Relaxed structures: Fm-3m LiCl(100) on Pm-3m Ca3BiN(100)

4 cells of LiCl(100) on 2 of Ca3BiN(100), with [001] along [001]; the film is strained by −4.0% and −4.0% in the plane and +3.1% along its normal. The learned potential PET-MAD placed the film on the substrate, for up to three pairs of terminations. DFT then relaxed up to 6 Å on each side of the interface, with the rest of the substrate held and the rest of the film rigid, and the same atoms of each slab alone.

The interface (10 Bi, 30 Ca, 32 Cl, 32 Li and 10 N atoms), relaxed in r2SCAN+rVV10:
114
Lattice="0 4.8769 0 -9.7538 0 0 0 0 60.48" pbc="T T F"
Ca -2.958 4.874 7.535
N -2.409 2.435 7.601
Ca -0.311 2.439 7.607
Bi -9.688 4.876 9.778
Ca -2.73 2.436 9.899
Ca -7.141 2.438 10.042
Bi -4.941 4.874 10.089
Ca -2.431 0 12.344
N -7.326 2.437 12.345
Ca -0.027 2.438 12.288
Ca -7.326 0.001 12.383
N -2.426 2.437 12.402
Ca -4.856 2.437 12.454
Bi -4.877 0 14.801
Bi 0 0 14.801
Ca -7.315 2.438 14.801
Ca -2.438 2.438 14.801
Ca -7.315 0 17.24
Ca -2.438 0 17.24
N -7.315 2.438 17.24
Ca -4.877 2.438 17.24
N -2.438 2.438 17.24
Ca 0 2.438 17.24
Bi -4.877 0 19.678
Bi 0 0 19.678
Ca -7.315 2.438 19.678
Ca -2.438 2.438 19.678
Ca -7.315 0 22.117
Ca -2.438 0 22.117
N -7.315 2.438 22.117
Ca -4.877 2.438 22.117
N -2.438 2.438 22.117
Ca 0 2.438 22.117
Bi -4.877 0 24.555
Bi 0 0 24.555
Ca -7.315 2.438 24.555
Ca -2.438 2.438 24.555
Ca -0.002 2.437 26.904
N -7.321 2.437 26.978
N -2.464 2.437 27.014
Ca -7.333 4.875 27.003
Ca -2.46 4.876 26.969
Ca -4.917 2.437 27.073
Ca -2.283 2.437 29.313
Bi -0.091 4.874 29.265
Ca -7.609 2.435 29.423
Bi -4.837 4.873 29.571
Ca -5.165 2.432 31.733
Ca -7.777 4.871 31.69
N -7.3 2.432 31.765
Li -7.754 2.43 33.636
Cl -7.71 4.86 34.527
Cl -5.178 2.417 34.572
Cl -0.406 2.416 34.563
Cl -2.853 4.853 34.55
Li -0.432 4.854 34.795
Li -2.759 2.414 34.856
Li -5.28 4.856 34.894
Li -0.324 2.414 37.099
Li -7.732 4.854 37.227
Cl -0.407 4.853 37.248
Cl -7.699 2.415 37.311
Li -5.318 2.415 37.303
Cl -2.834 2.414 37.283
Cl -5.271 4.854 37.278
Li -2.829 4.853 37.272
Li -7.712 2.416 39.891
Cl -5.274 2.416 39.891
Li -2.835 2.416 39.891
Cl -0.397 2.416 39.891
Cl -7.712 4.854 39.891
Li -5.274 4.854 39.891
Cl -2.835 4.854 39.891
Li -0.397 4.854 39.891
Cl -7.712 2.416 42.511
Li -5.274 2.416 42.511
Cl -2.835 2.416 42.511
Li -0.397 2.416 42.511
Li -7.712 4.854 42.511
Cl -5.274 4.854 42.511
Li -2.835 4.854 42.511
Cl -0.397 4.854 42.511
Li -7.712 2.416 45.13
Cl -5.274 2.416 45.13
Li -2.835 2.416 45.13
Cl -0.397 2.416 45.13
Cl -7.712 4.854 45.13
Li -5.274 4.854 45.13
Cl -2.835 4.854 45.13
Li -0.397 4.854 45.13
Cl -7.712 2.416 47.75
Li -5.274 2.416 47.75
Cl -2.835 2.416 47.75
Li -0.397 2.416 47.75
Li -7.712 4.854 47.75
Cl -5.274 4.854 47.75
Li -2.835 4.854 47.75
Cl -0.397 4.854 47.75
Cl -5.274 2.415 50.335
Cl -0.397 2.415 50.335
Cl -7.713 4.854 50.335
Cl -2.836 4.854 50.335
Li -7.712 2.417 50.418
Li -2.835 2.417 50.418
Li -5.273 4.855 50.418
Li -0.396 4.855 50.418
Li -5.272 2.416 52.794
Li -0.395 2.416 52.794
Li -7.71 4.855 52.794
Li -2.833 4.855 52.794
Cl -7.71 2.413 52.998
Cl -2.833 2.413 52.998
Cl -5.271 4.852 52.998
Cl -0.395 4.852 52.998

The strained slab of Fm-3m LiCl(100) alone (32 Cl and 32 Li atoms), relaxed in r2SCAN+rVV10:
64
Lattice="0 4.8769 0 -9.7538 0 0 0 0 32" pbc="T T F"
Cl -5.367 2.412 6.815
Cl -0.49 2.414 6.826
Cl -2.928 4.85 6.827
Cl -7.806 4.854 6.815
Li -7.808 2.414 7.027
Li -2.93 2.412 7.029
Li -5.372 4.853 7.026
Li -0.494 4.853 7.035
Li -5.366 2.414 9.405
Li -0.491 2.415 9.416
Li -7.803 4.852 9.378
Li -2.928 4.852 9.38
Cl -7.804 2.415 9.488
Cl -2.929 2.415 9.486
Cl -5.367 4.854 9.489
Cl -0.489 4.854 9.488
Li -7.806 2.416 12.078
Cl -5.367 2.416 12.078
Li -2.929 2.416 12.078
Cl -0.491 2.416 12.078
Cl -7.806 4.854 12.078
Li -5.367 4.854 12.078
Cl -2.929 4.854 12.078
Li -0.491 4.854 12.078
Cl -7.806 2.416 14.697
Li -5.367 2.416 14.697
Cl -2.929 2.416 14.697
Li -0.491 2.416 14.697
Li -7.806 4.854 14.697
Cl -5.367 4.854 14.697
Li -2.929 4.854 14.697
Cl -0.491 4.854 14.697
Li -7.806 2.416 17.317
Cl -5.367 2.416 17.317
Li -2.929 2.416 17.317
Cl -0.491 2.416 17.317
Cl -7.806 4.854 17.317
Li -5.367 4.854 17.317
Cl -2.929 4.854 17.317
Li -0.491 4.854 17.317
Cl -7.806 2.416 19.937
Li -5.367 2.416 19.937
Cl -2.929 2.416 19.937
Li -0.491 2.416 19.937
Li -7.806 4.854 19.937
Cl -5.367 4.854 19.937
Li -2.929 4.854 19.937
Cl -0.491 4.854 19.937
Cl -5.368 2.415 22.522
Cl -0.491 2.415 22.522
Cl -7.806 4.853 22.522
Cl -2.929 4.853 22.522
Li -7.806 2.417 22.605
Li -2.929 2.417 22.605
Li -5.367 4.855 22.605
Li -0.49 4.855 22.605
Li -5.365 2.416 24.981
Li -0.488 2.416 24.981
Li -7.804 4.854 24.981
Li -2.927 4.854 24.981
Cl -7.803 2.413 25.185
Cl -2.926 2.413 25.185
Cl -5.365 4.852 25.185
Cl -0.488 4.852 25.185

The interface (10 Bi, 30 Ca, 32 Cl, 32 Li and 10 N atoms), relaxed in r2SCAN+rVV10:
114
Lattice="0 4.8769 0 -9.7538 0 0 0 0 60.48" pbc="T T F"
Ca -2.229 2.439 7.514
Bi -0.25 4.872 7.481
Ca -7.418 0 9.612
Ca -9.584 2.435 9.652
N -2.609 2.434 9.786
Ca -2.311 4.875 9.947
N -7.249 2.434 9.986
Ca -4.941 2.437 10.13
Ca -7.392 2.436 12.308
Ca -2.379 2.436 12.314
Bi -4.867 4.875 12.32
Bi -0.002 4.875 12.353
Ca -7.315 0 14.75
Ca -2.438 0 14.75
N -7.315 2.438 14.75
Ca -4.877 2.438 14.75
N -2.438 2.438 14.75
Ca 0 2.438 14.75
Bi -4.877 0 17.188
Bi 0 0 17.188
Ca -7.315 2.438 17.188
Ca -2.438 2.438 17.188
Ca -7.315 0 19.627
Ca -2.438 0 19.627
N -7.315 2.438 19.627
Ca -4.877 2.438 19.627
N -2.438 2.438 19.627
Ca 0 2.438 19.627
Bi -4.877 0 22.065
Bi 0 0 22.065
Ca -7.315 2.438 22.065
Ca -2.438 2.438 22.065
Ca -7.315 0 24.504
Ca -2.438 0 24.504
N -7.315 2.438 24.504
Ca -4.877 2.438 24.504
N -2.438 2.438 24.504
Ca 0 2.438 24.504
Ca -7.287 2.436 26.935
Ca -2.471 2.427 26.926
Bi -4.883 4.872 26.901
Bi -9.732 4.866 26.994
N -2.362 2.417 29.221
Ca -0.055 2.408 29.3
Ca -7.175 4.868 29.3
N -7.446 2.439 29.516
Ca -4.7 2.407 29.53
Ca -2.525 4.851 29.485
Bi -4.994 4.833 31.595
Ca -7.08 2.442 31.823
Cl -9.496 1.731 33.088
Li -3.363 1.611 33.353
Li -0.235 3.961 34.385
Cl -2.55 4.119 34.442
Li -5.05 4.208 34.516
Cl -7.619 4.065 34.644
Cl -5.207 1.766 34.836
Li -7.591 1.596 34.957
Li -2.698 4.101 36.932
Cl -0.251 4.089 37.134
Cl -7.649 1.65 37.34
Li -5.061 1.69 37.33
Cl -2.665 1.665 37.343
Li -7.553 4.086 37.321
Cl -5.138 4.129 37.316
Li -0.341 1.651 37.573
Li -7.581 1.655 39.968
Cl -5.142 1.655 39.968
Li -2.704 1.655 39.968
Cl -0.266 1.655 39.968
Cl -7.581 4.093 39.968
Li -5.142 4.093 39.968
Cl -2.704 4.093 39.968
Li -0.266 4.093 39.968
Cl -7.581 1.655 42.588
Li -5.142 1.655 42.588
Cl -2.704 1.655 42.588
Li -0.266 1.655 42.588
Li -7.581 4.093 42.588
Cl -5.142 4.093 42.588
Li -2.704 4.093 42.588
Cl -0.266 4.093 42.588
Li -7.581 1.655 45.208
Cl -5.142 1.655 45.208
Li -2.704 1.655 45.208
Cl -0.266 1.655 45.208
Cl -7.581 4.093 45.208
Li -5.142 4.093 45.208
Cl -2.704 4.093 45.208
Li -0.266 4.093 45.208
Cl -7.581 1.655 47.828
Li -5.142 1.655 47.828
Cl -2.704 1.655 47.828
Li -0.266 1.655 47.828
Li -7.581 4.093 47.828
Cl -5.142 4.093 47.828
Li -2.704 4.093 47.828
Cl -0.266 4.093 47.828
Cl -5.143 1.654 50.413
Cl -0.266 1.654 50.413
Cl -7.581 4.092 50.413
Cl -2.704 4.092 50.413
Li -7.58 1.655 50.496
Li -2.704 1.655 50.496
Li -5.142 4.094 50.496
Li -0.265 4.094 50.496
Li -5.14 1.655 52.872
Li -0.263 1.655 52.872
Li -7.579 4.093 52.872
Li -2.702 4.093 52.872
Cl -7.578 1.652 53.076
Cl -2.701 1.652 53.076
Cl -5.14 4.091 53.076
Cl -0.263 4.091 53.076
